Relaxed structures from a DFT study of the aqueous cleavage of the Ge-H bond of GeH(GeH3)2-H (a cluster model of germanium) by HF2⁻; 6 further explicit waters

They can include metastable forms and fragments. Learned potentials proposed many of the starting structures.

The reactants' complex (2 F, 3 Ge, 21 H and 6 O atoms, charge -1, singlet), relaxed in B3LYP-D4 in a continuum of water:
32
pbc="F F F"
Ge 2.079 -3.025 1.908
Ge 3.049 -1.359 0.421
Ge 3.418 0.761 1.563
H 2.131 -1.148 -0.801
F -1.064 -1.693 -0.115
F -0.439 0.067 1.21
O -2.005 2.921 -0.953
O -2.707 0.903 -2.783
O -3.624 -0.735 -0.709
O -2.914 1.278 1.131
O -0.237 -0.38 -2.444
O 0.524 1.697 -0.696
H 3.107 -3.445 2.981
H 0.838 -2.465 2.632
H 1.655 -4.292 1.133
H 4.402 -1.885 -0.113
H 2.26 1.081 2.529
H 3.53 1.925 0.552
H 4.725 0.712 2.383
H -0.744 -0.853 0.549
H -1.059 2.662 -0.914
H -2.396 2.445 -0.182
H -1.841 0.431 -2.791
H -2.526 1.688 -2.216
H -3.401 -0.181 -1.494
H -2.784 -1.199 -0.511
H -3.315 0.597 0.544
H -2.019 0.913 1.302
H 0.17 0.374 -1.964
H -0.511 -0.977 -1.719
H 0.285 1.145 0.086
H 1.415 2.034 -0.52

The products' complex (2 F, 3 Ge, 21 H and 6 O atoms, charge -1, singlet), relaxed in B3LYP-D4 in a continuum of water:
32
pbc="F F F"
Ge -1.27 2.77 -0.856
Ge 1.049 2.054 -1.052
Ge 1.66 0.295 -2.621
H 0.69 5.503 0.896
F 0.32 0.301 0.216
F 1.696 3.53 -2.057
O -2.172 -1.709 1.974
O -0.888 0.711 2.511
O 0.05 -3.13 2.699
O 1.643 -1.972 0.719
O -1.561 -1.37 -0.725
O 0.432 -3.283 -1.359
H -1.501 4.101 -1.605
H -1.668 2.971 0.62
H -2.201 1.702 -1.465
H 1.979 2.29 0.153
H 2.618 -0.72 -1.966
H 2.359 0.89 -3.864
H 0.401 -0.46 -3.091
H 0.743 4.744 0.872
H -1.834 -0.829 2.262
H -2.053 -1.681 0.994
H -1.422 1.513 2.405
H -0.404 0.619 1.649
H -0.803 -2.682 2.46
H -0.095 -4.068 2.502
H 1.205 -1.101 0.563
H 1.131 -2.381 1.455
H -0.988 -2.112 -1.018
H -0.908 -0.684 -0.449
H 0.832 -2.966 -2.183
H 0.96 -2.848 -0.64

A reactant or product on its own (2 F, 13 H and 6 O atoms, charge -1, singlet), relaxed in B3LYP-D4 in a continuum of water:
21
pbc="F F F"
F 0.39 -0.874 2.244
O 1.299 -1.637 -1.251
O -0.566 0.23 -2.204
O 0.462 2.142 -0.561
O -2.358 -0.563 -0.199
O -1.175 1.298 1.554
O 2.252 0.295 0.566
F -0.481 -2.383 0.76
H -0.048 -1.652 1.514
H 1.765 -0.98 -0.683
H 0.663 -2.047 -0.629
H 0.126 -0.445 -2.007
H -1.299 -0.028 -1.596
H 0.088 1.549 -1.265
H 0.6 3.008 -0.973
H -1.803 -1.32 0.084
H -2.084 0.151 0.423
H -0.609 0.579 1.908
H -0.616 1.725 0.869
H 1.664 -0.084 1.254
H 1.729 1.038 0.192
